Relaxed structures from a DFT study of Mg in place of Ti paired with a vacancy of O at the head-to-tail 90° domain wall on (101) in tetragonal PbTiO3

They can include metastable forms and reference structures, such as a clean host or a free molecule. Learned potentials proposed many of the starting structures, and made any amorphous part.

The defect with the wall at one place (MgO155Pb52Ti51), relaxed in r2SCAN+rVV10:
259
Lattice="5.7218 7.7498 0 -5.7218 7.7498 0 3.1135 -0.0001 37.0891" pbc="T T T"
O 1.307 1.939 0.399
O 1.307 5.813 0.399
O 1.307 9.688 0.399
O 1.306 13.563 0.397
O -1.546 5.813 0.455
O 4.176 5.813 0.456
O -1.545 9.688 0.456
O 4.176 9.688 0.456
O -0.09 3.876 1.824
O -0.09 7.751 1.824
O 5.633 7.751 1.823
O -0.089 11.626 1.823
Ti -0.289 1.938 2.063
Ti -0.29 5.814 2.063
Ti -0.289 9.689 2.063
Ti -0.288 13.563 2.062
Pb 2.467 3.877 2.184
Pb -3.254 7.752 2.183
Pb 2.466 7.751 2.184
Pb 2.468 11.625 2.183
O 1.261 13.564 3.248
O 1.259 1.94 3.251
O -1.601 5.814 3.269
O 1.259 5.814 3.252
O 4.124 5.814 3.272
O -1.599 9.69 3.27
O 1.259 9.688 3.251
O 4.123 9.687 3.27
O 2.58 3.877 4.671
O -3.142 7.753 4.67
O 2.579 7.751 4.671
O 2.58 11.625 4.67
Ti -3.398 5.814 4.919
Ti 2.319 5.814 4.924
Ti -3.4 9.69 4.923
Ti 2.321 9.688 4.923
Pb -0.66 3.875 5.026
Pb -0.66 7.753 5.026
Pb 5.061 7.751 5.024
Pb -0.661 11.627 5.023
O 1.021 1.939 6.114
O -1.833 5.814 6.103
O 1.019 5.814 6.115
O 3.884 5.814 6.112
O -1.835 9.689 6.109
O 1.021 9.689 6.114
O 3.887 9.689 6.109
O 1.021 13.564 6.108
O -0.525 3.876 7.533
O -0.525 7.753 7.533
O 5.199 7.752 7.534
O -0.523 11.626 7.533
Ti -0.789 5.814 7.775
Ti 4.926 5.814 7.779
Ti -0.792 9.693 7.78
Ti 4.929 9.685 7.78
Pb 1.948 3.882 7.896
Pb 1.948 7.747 7.896
Pb -3.772 7.755 7.874
Pb 1.95 11.623 7.874
O 0.789 13.564 8.941
O 0.785 1.948 8.962
O -2.093 5.814 8.96
O 0.787 5.814 8.965
O 3.643 5.814 8.988
O -2.091 9.69 8.975
O 0.785 9.68 8.962
O 3.631 9.688 8.975
O 2.097 3.881 10.4
O 2.097 7.748 10.4
O -3.631 7.757 10.376
O 2.091 11.622 10.376
Ti 1.841 1.934 10.625
Ti 1.826 5.814 10.649
Ti 1.841 9.694 10.625
Ti 1.816 13.564 10.605
Pb -1.148 3.854 10.722
Pb -1.148 7.774 10.722
Pb 4.572 7.727 10.785
Pb -1.15 11.651 10.785
O 0.546 1.966 11.834
O -2.327 5.814 11.781
O 0.52 5.814 11.828
O -2.315 9.693 11.82
O 0.546 9.662 11.834
O 3.407 9.686 11.82
O 0.524 13.564 11.794
O 3.389 5.814 11.864
O -1.01 3.888 13.212
O -1.009 7.741 13.212
O 4.698 7.76 13.271
O -1.024 11.618 13.271
Ti -1.328 5.814 13.413
Pb 1.491 3.779 13.526
Pb 1.491 7.849 13.526
Ti -1.26 9.678 13.508
Ti 4.462 9.7 13.508
Ti 4.421 5.814 13.578
Pb -4.25 7.734 13.626
Pb 1.472 11.643 13.625
O -2.611 5.814 14.618
O 0.299 13.564 14.646
O 0.318 2.009 14.671
O 0.256 5.814 14.667
O 0.318 9.62 14.671
O -2.586 9.694 14.678
O 3.136 9.684 14.678
O 3.149 5.814 14.808
Ti 1.315 5.814 16.111
O -4.128 7.763 16.053
O 1.594 11.614 16.053
O 1.763 3.949 16.192
O 1.763 7.679 16.191
Ti 1.532 1.979 16.369
Ti 1.532 9.649 16.369
Ti 1.451 13.563 16.36
Pb -1.514 7.731 16.521
Pb 4.435 7.893 16.499
Pb -1.287 11.484 16.499
Pb 4.208 11.646 16.52
O 0.132 1.947 17.52
O -2.754 5.814 17.484
O 0.186 5.813 17.532
O -2.705 9.629 17.473
O 0.132 9.68 17.52
O 3.016 9.748 17.473
O 0.076 13.563 17.496
O 4.335 3.832 18.851
O -1.286 7.743 18.916
O 4.335 7.795 18.851
O 4.436 11.633 18.916
Ti -1.105 5.813 19.221
Ti -1.166 9.701 19.227
Ti 4.556 9.675 19.227
Mg 4.693 5.813 19.288
Pb 1.839 3.857 19.383
Pb -3.982 7.67 19.412
Pb 1.838 7.768 19.383
Pb 1.741 11.703 19.412
O 3.055 1.942 20.4
O 0.204 5.813 20.413
O 2.971 5.813 20.373
O 5.914 9.637 20.381
O 0.193 9.738 20.381
O 3.054 9.684 20.4
O 3.141 13.563 20.411
O 0.46 13.564 20.544
O 1.707 3.864 21.805
O 1.708 7.761 21.805
O 7.509 7.773 21.852
O 1.787 11.601 21.852
Ti 1.999 5.812 22.015
Ti 1.979 1.944 22.103
Ti 1.979 9.679 22.103
Ti 1.937 13.561 22.054
Pb -0.796 3.906 22.191
Pb -0.797 7.717 22.191
Pb 4.969 7.716 22.183
Pb -0.753 11.655 22.184
O 0.399 5.812 23.241
O 3.299 5.812 23.226
O 3.293 1.973 23.276
O 6.169 5.812 23.306
O 0.418 9.7 23.258
O 3.293 9.652 23.276
O 6.14 9.675 23.258
O 3.298 13.562 23.257
O 4.821 3.884 24.681
O 4.821 7.74 24.681
O -0.908 7.757 24.672
O 4.813 11.617 24.672
Ti -0.646 5.811 24.901
Ti -0.646 9.693 24.924
Ti 5.075 9.679 24.924
Pb 2.333 3.882 25.035
Ti 5.083 5.811 24.951
Pb -3.38 7.733 25.029
Pb 2.333 7.74 25.035
Pb 2.342 11.639 25.03
O 3.504 1.944 26.108
O 0.647 5.812 26.107
O 3.499 5.812 26.108
O 6.377 5.812 26.149
O 0.65 9.684 26.12
O 3.504 9.68 26.108
O 6.372 9.689 26.12
O 3.499 13.562 26.102
O 2.189 3.877 27.532
O 2.189 7.747 27.532
O 7.917 7.751 27.536
O 2.196 11.622 27.536
Ti 2.457 1.937 27.775
Ti 2.454 5.811 27.784
Ti 2.457 9.686 27.775
Ti 2.455 13.561 27.779
Pb -0.285 3.875 27.883
Pb -0.285 7.747 27.883
Pb 5.44 7.754 27.895
Pb -0.282 11.619 27.895
O 3.754 1.939 28.972
O 0.88 5.812 28.96
O 3.754 5.812 28.975
O 6.608 5.812 28.97
O 0.881 9.685 28.962
O 3.753 9.684 28.972
O 6.603 9.688 28.962
O 3.756 13.561 28.971
O 5.295 3.874 30.391
O -0.429 7.749 30.388
O 5.295 7.75 30.391
O 5.293 11.625 30.388
Ti -0.166 5.812 30.634
Ti 5.559 5.812 30.637
Ti -0.163 9.685 30.634
Ti 5.558 9.689 30.634
Pb 2.821 3.873 30.743
Pb -2.902 7.75 30.74
Pb 2.821 7.751 30.743
Pb 2.82 11.624 30.74
O 3.982 1.936 31.817
O 1.136 5.812 31.825
O 3.981 5.812 31.818
O 6.859 5.812 31.831
O 1.137 9.685 31.826
O 3.982 9.688 31.817
O 6.859 9.689 31.826
O 3.98 13.562 31.816
O 2.672 3.875 33.244
O 2.672 7.75 33.244
O 8.393 7.75 33.243
O 2.671 11.624 33.243
Ti 2.922 1.937 33.488
Ti 2.922 5.812 33.489
Ti 2.922 9.688 33.488
Ti 2.921 13.562 33.488
Pb 0.191 3.876 33.591
Pb 0.191 7.75 33.591
Pb 5.913 7.751 33.591
Pb 0.191 11.625 33.591
O 4.229 1.937 34.685
O 1.351 5.813 34.666
O 4.229 5.813 34.686
O 7.073 5.813 34.668
O 1.351 9.687 34.667
O 4.229 9.688 34.685
O 7.073 9.688 34.667
O 4.228 13.562 34.684
O 5.748 3.875 36.077
O 0.026 7.75 36.077
O 5.748 7.75 36.077
O 5.748 11.625 36.077
Ti 0.212 5.813 36.339
Ti 5.934 5.813 36.34
Ti 0.212 9.688 36.34
Ti 5.934 9.688 36.34
Pb 3.197 3.876 36.413
Pb -2.525 7.751 36.413
Pb 3.197 7.751 36.413
Pb 3.197 11.626 36.413

The defect with the wall at one place (MgO155Pb52Ti51), relaxed in r2SCAN+rVV10:
259
Lattice="5.7218 7.7498 0 -5.7218 7.7498 0 2.8701 -0.0001 37.0891" pbc="T T T"
O 1.31 1.938 0.398
O 1.31 5.813 0.398
O 1.31 9.688 0.398
O 1.31 13.563 0.397
O -1.541 5.813 0.454
O 4.18 5.813 0.455
O -1.541 9.688 0.455
O 4.181 9.688 0.455
O -0.084 3.876 1.823
O -0.084 7.751 1.823
O 5.638 7.751 1.823
O -0.084 11.626 1.823
Ti -0.282 1.938 2.064
Ti -0.283 5.813 2.064
Ti -0.282 9.689 2.064
Ti -0.282 13.563 2.064
Pb 2.473 3.876 2.185
Pb -3.248 7.752 2.184
Pb 2.473 7.751 2.185
Pb 2.474 11.625 2.184
O 1.267 13.563 3.248
O 1.266 1.939 3.251
O -1.595 5.813 3.268
O 1.265 5.813 3.252
O 4.13 5.813 3.271
O -1.593 9.69 3.27
O 1.266 9.687 3.251
O 4.129 9.687 3.27
O 2.589 3.877 4.67
O -3.133 7.752 4.669
O 2.589 7.75 4.67
O 2.589 11.625 4.669
Ti -3.387 5.814 4.919
Ti 2.33 5.813 4.924
Ti -3.389 9.689 4.923
Ti 2.333 9.688 4.923
Pb -0.648 3.874 5.027
Pb -0.648 7.753 5.027
Pb 5.072 7.75 5.025
Pb -0.65 11.626 5.025
O 1.032 1.938 6.114
O -1.821 5.814 6.101
O 1.03 5.814 6.115
O 3.895 5.813 6.112
O -1.823 9.689 6.108
O 1.032 9.689 6.114
O 3.898 9.688 6.108
O 1.032 13.563 6.109
O -0.51 3.875 7.53
O -0.51 7.752 7.53
O 5.213 7.751 7.532
O -0.509 11.625 7.532
Ti -0.776 1.935 7.78
Ti -0.773 5.813 7.774
Ti -0.776 9.692 7.78
Ti -0.78 13.563 7.779
Pb 1.965 3.88 7.896
Pb 1.965 7.747 7.896
Pb -3.755 7.754 7.878
Pb 1.966 11.623 7.878
O 0.803 13.563 8.944
O 0.8 1.947 8.963
O -2.077 5.813 8.957
O 0.802 5.814 8.963
O 3.658 5.813 8.988
O -2.075 9.69 8.973
O 0.8 9.679 8.963
O 3.647 9.687 8.973
O 2.115 3.88 10.398
O 2.115 7.747 10.398
O -3.614 7.756 10.376
O 2.107 11.621 10.376
Ti 1.857 1.934 10.627
Ti 1.846 5.813 10.646
Ti 1.857 9.693 10.627
Ti 1.835 13.563 10.608
Pb -1.13 3.856 10.724
Pb -1.13 7.77 10.724
Pb 4.591 7.727 10.786
Pb -1.131 11.649 10.786
O 0.564 1.965 11.836
O -2.308 5.813 11.776
O 0.54 5.813 11.826
O -2.297 9.694 11.819
O 0.565 9.661 11.836
O 3.425 9.683 11.819
O 0.546 13.563 11.803
O 3.408 5.813 11.862
O -0.995 3.885 13.21
O -0.995 7.741 13.21
O 4.717 7.758 13.273
O -1.005 11.618 13.273
Ti -1.317 5.813 13.419
Pb 1.501 3.788 13.536
Pb 1.501 7.838 13.535
Ti -1.248 9.676 13.504
Ti 4.474 9.7 13.504
Ti 4.433 5.813 13.578
Pb -4.238 7.729 13.637
Pb 1.484 11.647 13.637
O -2.603 5.813 14.614
O 0.334 2.011 14.678
O 0.258 5.813 14.663
O 0.334 9.616 14.678
O -2.567 9.695 14.675
O 3.154 9.681 14.675
O 0.306 13.563 14.662
O 3.156 5.813 14.798
Ti 1.284 5.813 16.135
O -4.131 7.757 16.069
O 1.591 11.619 16.069
O 1.761 3.95 16.209
O 1.762 7.675 16.209
Ti 1.473 1.966 16.377
Ti 1.473 9.659 16.377
Ti 1.399 13.563 16.383
Pb -1.565 3.898 16.533
Pb -1.565 7.728 16.533
Pb 4.333 7.902 16.498
Pb -1.389 11.473 16.498
O 0.105 1.943 17.522
O -2.776 5.813 17.511
O 0.167 5.813 17.537
O -2.726 9.628 17.485
O 0.105 9.682 17.522
O 2.996 9.748 17.485
O 0.042 13.563 17.525
O 4.235 3.841 18.847
O 4.234 7.785 18.847
O -1.367 3.879 18.924
O -1.367 7.746 18.924
Ti -1.373 5.813 19.238
Ti -1.412 9.715 19.24
Ti 4.31 9.661 19.24
Mg 4.466 5.813 19.296
Pb 1.492 3.884 19.375
Pb 1.492 7.742 19.375
Pb 7.139 7.695 19.409
Pb 1.417 11.68 19.409
O 2.877 1.949 20.416
O 0.023 5.813 20.403
O 2.759 5.813 20.381
O 5.743 9.629 20.373
O 0.021 9.746 20.373
O 2.877 9.676 20.416
O 2.961 13.563 20.435
O 0.272 13.563 20.511
O 1.463 3.862 21.801
O 1.463 7.764 21.801
O 7.277 7.771 21.843
O 1.555 11.604 21.843
Ti 1.755 5.813 21.99
Ti 1.713 1.945 22.091
Ti 1.713 9.681 22.091
Ti 1.673 13.563 22.061
Pb -1.065 3.92 22.186
Pb -1.064 7.706 22.186
Pb 4.681 7.743 22.2
Pb -1.041 11.633 22.2
O 0.144 5.813 23.238
O 3.047 5.813 23.224
O 3.036 1.982 23.268
O 5.917 5.813 23.294
O 3.036 9.643 23.268
O 0.164 9.707 23.254
O 5.886 9.668 23.254
O 3.05 13.562 23.258
O 4.565 3.885 24.67
O 4.565 7.741 24.67
O -1.163 7.76 24.667
O 4.559 11.615 24.667
Ti -0.9 5.813 24.891
Ti 4.821 5.813 24.944
Ti -0.905 9.69 24.923
Ti 4.817 9.685 24.924
Pb 2.07 3.886 25.027
Pb -3.639 7.734 25.026
Pb 2.07 7.74 25.027
Pb 2.082 11.641 25.026
O 3.25 1.947 26.103
O 0.392 5.813 26.1
O 3.246 5.813 26.104
O 6.12 5.813 26.137
O 0.395 9.684 26.115
O 3.25 9.678 26.103
O 6.117 9.691 26.115
O 3.243 13.562 26.097
O 1.936 3.878 27.527
O 1.936 7.747 27.527
O 7.664 7.752 27.53
O 1.942 11.623 27.53
Ti 2.204 1.939 27.772
Ti 2.201 5.813 27.781
Ti 2.204 9.686 27.772
Ti 2.204 13.563 27.774
Pb -0.538 3.879 27.882
Pb -0.538 7.747 27.882
Pb 5.187 7.754 27.894
Pb -0.534 11.621 27.894
O 3.501 1.941 28.968
O 0.628 5.813 28.957
O 3.502 5.813 28.971
O 6.356 5.813 28.964
O 0.629 9.686 28.958
O 3.501 9.685 28.968
O 6.351 9.689 28.958
O 3.504 13.562 28.967
O 5.047 3.875 30.388
O -0.677 7.75 30.385
O 5.047 7.751 30.388
O 5.045 11.626 30.385
Ti -0.414 5.813 30.633
Ti 5.312 5.813 30.635
Ti -0.411 9.686 30.633
Ti 5.311 9.69 30.633
Pb 2.573 3.874 30.742
Pb -3.15 7.751 30.739
Pb 2.573 7.751 30.742
Pb 2.572 11.625 30.739
O 3.735 1.937 31.814
O 0.889 5.813 31.823
O 3.735 5.813 31.816
O 6.612 5.813 31.827
O 0.891 9.686 31.823
O 3.735 9.688 31.814
O 6.612 9.69 31.823
O 3.734 13.563 31.813
O 2.428 3.875 33.242
O 2.428 7.75 33.242
O 8.149 7.75 33.241
O 2.427 11.625 33.241
Ti 2.678 1.938 33.488
Ti 2.678 5.813 33.488
Ti 2.678 9.688 33.488
Ti 2.677 13.563 33.488
Pb -0.053 3.876 33.591
Pb -0.053 7.75 33.592
Pb 5.669 7.751 33.591
Pb -0.053 11.625 33.591
O 3.986 1.938 34.683
O 1.108 5.813 34.665
O 3.986 5.813 34.684
O 6.831 5.813 34.666
O 1.109 9.688 34.665
O 3.986 9.688 34.683
O 6.831 9.688 34.665
O 3.986 13.563 34.682
O 5.508 3.876 36.076
O -0.214 7.751 36.076
O 5.508 7.75 36.076
O 5.508 11.625 36.076
Ti -0.029 5.813 36.34
Ti 5.693 5.813 36.341
Ti -0.029 9.688 36.341
Ti 5.693 9.688 36.341
Pb 2.955 3.876 36.415
Pb -2.766 7.75 36.414
Pb 2.955 7.751 36.415
Pb 2.955 11.626 36.414

The defect with the wall at one place (MgO155Pb52Ti51), relaxed in r2SCAN+rVV10:
259
Lattice="5.7218 7.7498 0 -5.7218 7.7498 0 2.6089 -0.0001 37.0891" pbc="T T T"
O 1.296 1.938 0.399
O 1.296 5.813 0.399
O 1.296 9.688 0.399
O 1.296 13.563 0.398
O -1.555 5.813 0.455
O 4.166 5.813 0.457
O -1.555 9.688 0.456
O 4.167 9.688 0.456
O -0.097 3.876 1.824
O -0.097 7.751 1.824
O 5.626 7.751 1.824
O -0.096 11.625 1.824
Ti -0.296 1.938 2.062
Ti -0.297 5.813 2.062
Ti -0.296 9.688 2.062
Ti -0.296 13.563 2.062
Pb 2.458 3.876 2.182
Pb -3.262 7.751 2.181
Pb 2.458 7.75 2.182
Pb 2.459 11.625 2.181
O 1.255 13.563 3.249
O 1.254 1.939 3.251
O -1.607 5.813 3.268
O 1.253 5.813 3.252
O 4.118 5.813 3.272
O -1.605 9.69 3.271
O 1.254 9.687 3.251
O 4.117 9.686 3.271
O 2.58 3.877 4.67
O 2.58 7.75 4.67
O -3.141 7.752 4.668
O 2.58 11.624 4.668
Ti -3.396 5.813 4.916
Ti 2.322 5.813 4.92
Ti -3.398 9.689 4.919
Ti 2.324 9.687 4.919
Pb -0.657 3.873 5.022
Pb 5.063 7.75 5.021
Pb -0.657 7.753 5.022
Pb -0.659 11.626 5.021
O 1.025 1.937 6.113
O -1.828 5.813 6.1
O 1.022 5.813 6.113
O 3.888 5.813 6.111
O -1.831 9.689 6.107
O 1.025 9.689 6.113
O 3.891 9.687 6.107
O 1.026 13.563 6.108
O -0.513 3.874 7.528
O -0.513 7.752 7.527
O 5.21 7.751 7.53
O -0.512 11.625 7.53
Ti -0.779 1.935 7.775
Ti -0.775 5.813 7.767
Ti -0.779 9.691 7.775
Ti -0.783 13.563 7.775
Pb 1.963 3.878 7.888
Pb 1.963 7.748 7.888
Pb -3.758 7.753 7.871
Pb 1.964 11.623 7.871
O 0.802 13.563 8.941
O 0.8 1.947 8.958
O -2.077 5.813 8.954
O 0.803 5.813 8.957
O 3.657 5.813 8.986
O -2.075 9.689 8.971
O 0.8 9.679 8.958
O 3.646 9.687 8.972
O 2.118 3.879 10.393
O 2.118 7.747 10.393
O -3.612 7.755 10.372
O 2.11 11.621 10.372
Ti 1.86 1.933 10.618
Ti 1.85 5.813 10.634
Ti 1.86 9.693 10.618
Ti 1.837 13.563 10.603
Pb -1.127 3.858 10.714
Pb -1.127 7.768 10.714
Pb 4.595 7.728 10.779
Pb -1.127 11.648 10.779
O 0.567 1.964 11.828
O -2.305 5.813 11.771
O 0.544 5.813 11.814
O -2.295 9.695 11.816
O 0.567 9.662 11.828
O 3.427 9.681 11.816
O 0.549 13.563 11.8
O 3.411 5.813 11.859
O -0.986 3.884 13.2
O -0.986 7.741 13.2
O 4.725 7.757 13.269
O -0.997 11.618 13.269
Ti -1.307 5.813 13.413
Pb 1.508 3.79 13.515
Pb 1.508 7.836 13.516
Ti -1.24 9.675 13.493
Ti 4.482 9.701 13.494
Ti 4.44 5.813 13.569
Pb -4.228 7.728 13.631
Pb 1.494 11.648 13.631
O -2.59 5.813 14.611
O 0.271 5.813 14.641
O 0.35 2.009 14.661
O 0.35 9.617 14.661
O -2.549 9.687 14.675
O 3.173 9.689 14.675
O 0.315 13.563 14.657
O 3.169 5.813 14.793
Ti 1.302 5.813 16.114
O -4.127 7.753 16.069
O 1.595 11.623 16.069
O 1.772 3.944 16.189
O 1.771 7.682 16.19
Ti 1.461 1.972 16.356
Ti 1.461 9.654 16.357
Ti 1.372 13.563 16.378
Pb -1.583 3.902 16.537
Pb -1.583 7.724 16.537
Pb 4.311 7.912 16.499
Pb -1.411 11.465 16.499
O 0.104 1.96 17.49
O -2.791 5.813 17.527
O 0.196 5.812 17.513
O -2.733 9.627 17.497
O 0.103 9.666 17.49
O 2.988 9.749 17.497
O 0.013 13.563 17.507
O -1.43 3.882 18.939
O -1.431 7.744 18.939
O 4.21 7.781 18.858
O -1.512 11.595 18.858
Ti -1.618 5.813 19.264
Mg 4.257 5.813 19.338
Ti -1.629 9.72 19.266
Ti 4.093 9.656 19.266
Pb 1.157 3.906 19.359
Pb 1.156 7.721 19.359
Pb 6.843 7.725 19.401
Pb 1.121 11.651 19.401
O 2.728 1.962 20.441
O -0.131 5.813 20.392
O 2.598 5.813 20.437
O 5.601 9.645 20.373
O -0.121 9.731 20.373
O 2.728 9.664 20.441
O 0.099 13.563 20.5
O 2.8 13.563 20.471
O 1.238 3.863 21.819
O 1.238 7.763 21.819
O 7.063 7.772 21.848
O 1.341 11.604 21.848
Ti 1.531 5.813 21.973
Ti 1.444 1.947 22.093
Ti 1.445 9.68 22.094
Ti 1.403 13.563 22.076
Pb -1.336 3.936 22.205
Pb 4.379 3.863 22.225
Pb -1.336 7.69 22.205
Pb 4.379 7.763 22.226
O 2.789 1.993 23.271
O -0.11 5.813 23.25
O 2.806 5.813 23.251
O 5.671 5.813 23.298
O 2.789 9.633 23.271
O -0.082 9.712 23.264
O 5.64 9.664 23.264
O 2.809 13.563 23.271
O 4.307 3.885 24.671
O 4.307 7.741 24.671
O -1.421 7.763 24.673
O 4.301 11.613 24.674
Ti -1.159 5.813 24.889
Ti 4.549 5.813 24.947
Ti -1.173 9.689 24.932
Ti 4.549 9.687 24.932
Pb 1.797 3.889 25.022
Pb -3.907 7.731 25.025
Pb 1.797 7.737 25.023
Pb 1.815 11.644 25.025
O 2.988 1.95 26.108
O 0.132 5.813 26.105
O 2.987 5.813 26.112
O 5.855 5.813 26.136
O 0.131 9.685 26.121
O 2.988 9.676 26.108
O 5.853 9.691 26.121
O 2.979 13.563 26.102
O 1.667 3.879 27.532
O 1.667 7.747 27.532
O 7.396 7.753 27.532
O 1.674 11.623 27.532
Ti 1.935 1.94 27.774
Ti 1.932 5.813 27.783
Ti 1.935 9.686 27.774
Ti 1.938 13.563 27.773
Pb -0.806 3.88 27.883
Pb -0.806 7.746 27.883
Pb 4.92 7.753 27.895
Pb -0.802 11.623 27.895
O 3.231 1.941 28.971
O 0.358 5.813 28.96
O 3.231 5.813 28.976
O 6.085 5.813 28.966
O 0.36 9.687 28.961
O 3.231 9.685 28.971
O 6.082 9.689 28.961
O 3.235 13.563 28.97
O 4.775 3.875 30.39
O -0.949 7.75 30.387
O 4.775 7.751 30.39
O 4.772 11.626 30.387
Ti -0.686 5.813 30.634
Ti 5.04 5.813 30.635
Ti -0.683 9.686 30.633
Ti 5.039 9.69 30.633
Pb 2.301 3.875 30.741
Pb -3.422 7.751 30.738
Pb 2.301 7.751 30.741
Pb 2.3 11.625 30.737
O 3.462 1.938 31.817
O 0.616 5.813 31.825
O 3.463 5.813 31.818
O 6.34 5.813 31.829
O 0.617 9.686 31.826
O 3.462 9.688 31.816
O 6.339 9.689 31.826
O 3.461 13.563 31.816
O 2.153 3.876 33.244
O 2.153 7.75 33.244
O 7.874 7.751 33.243
O 2.153 11.625 33.243
Ti 2.404 1.938 33.487
Ti 2.405 5.813 33.487
Ti 2.404 9.688 33.487
Ti 2.402 13.563 33.487
Pb -0.327 3.876 33.59
Pb -0.327 7.75 33.59
Pb 5.395 7.751 33.59
Pb -0.327 11.625 33.59
O 3.711 1.938 34.685
O 0.833 5.813 34.666
O 3.711 5.813 34.686
O 6.555 5.813 34.667
O 0.834 9.688 34.667
O 3.711 9.688 34.685
O 6.555 9.688 34.667
O 3.71 13.563 34.684
O 5.233 3.876 36.078
O -0.489 7.751 36.078
O 5.233 7.75 36.078
O 5.233 11.625 36.078
Ti -0.304 5.813 36.339
Ti 5.418 5.813 36.34
Ti -0.304 9.688 36.34
Ti 5.418 9.688 36.34
Pb 2.68 3.875 36.412
Pb -3.042 7.75 36.412
Pb 2.68 7.751 36.412
Pb 2.68 11.626 36.412
